Relaxed structures: RhIn2

Films of RhIn2 with (101) faces were cut to different thicknesses. Each has the bulk's composition, and bare surfaces. The in-plane lattice was held at the bulk's, and all atoms relaxed.

The (101) surface of RhIn2 (I4/mcm), 4.3 Å film, relaxed in PBEsol (doubtful: the cells may differ in a second way, such as a distortion that only some of them made, so their differences needn't come from the stated change):
6
Lattice="5.3484 -0.0006 0 -1.5594 5.116 0 0 0 15.7384" pbc="T T F"
In 1.49 0.847 6.607
In 3.413 3.443 6.607
Rh 0.705 3.439 6.973
Rh 2.413 2.174 8.766
In -0.296 2.17 9.131
In 1.627 4.766 9.131

The (101) surface of RhIn2 (I4/mcm), 6.4 Å film, relaxed in PBEsol (doubtful: the cells may differ in a second way, such as a distortion that only some of them made, so their differences needn't come from the stated change):
9
Lattice="5.3484 -0.0006 0 -1.5594 5.116 0 0 0 17.877" pbc="T T F"
In 1.474 0.787 6.523
In 3.347 3.317 6.523
Rh 0.664 3.346 6.863
In -0.395 2.15 8.938
Rh 2.279 2.149 8.938
In 1.499 4.707 8.939
Rh 3.894 0.953 11.014
In 1.211 0.982 11.354
In 3.085 3.512 11.354

The (101) surface of RhIn2 (I4/mcm), 8.6 Å film, relaxed in PBEsol (doubtful: the cells may differ in a second way, such as a distortion that only some of them made, so their differences needn't come from the stated change):
12
Lattice="5.3484 -0.0006 0 -1.5594 5.116 0 0 0 20.0155" pbc="T T F"
In 1.514 0.877 6.456
In 3.392 3.411 6.456
Rh 0.715 3.431 6.791
In -0.371 2.237 8.856
In 1.541 4.818 8.856
Rh 2.31 2.25 8.959
Rh 3.925 1.054 11.056
In 1.258 1.067 11.16
In 3.135 3.602 11.16
Rh -1.388 4.989 13.224
In -0.628 2.428 13.56
In 1.284 5.008 13.56

The (101) surface of RhIn2 (I4/mcm), 10.7 Å film, relaxed in PBEsol:
15
Lattice="5.3484 -0.0006 0 -1.5594 5.116 0 0 0 22.154" pbc="T T F"
In 3.376 3.167 6.42
In 1.262 0.792 6.679
Rh 0.655 3.386 6.896
In 1.885 4.908 8.687
Rh 2.293 2.226 8.913
In -0.41 2.651 9.191
In 1.172 0.532 10.786
Rh 3.849 1.01 11.077
In 2.613 3.426 11.368
In -0.248 2.531 12.963
Rh -1.441 4.992 13.241
In 2.802 0.267 13.468
Rh 0.145 3.763 15.258
In 2.835 3.588 15.475
In 0.702 1.186 15.734
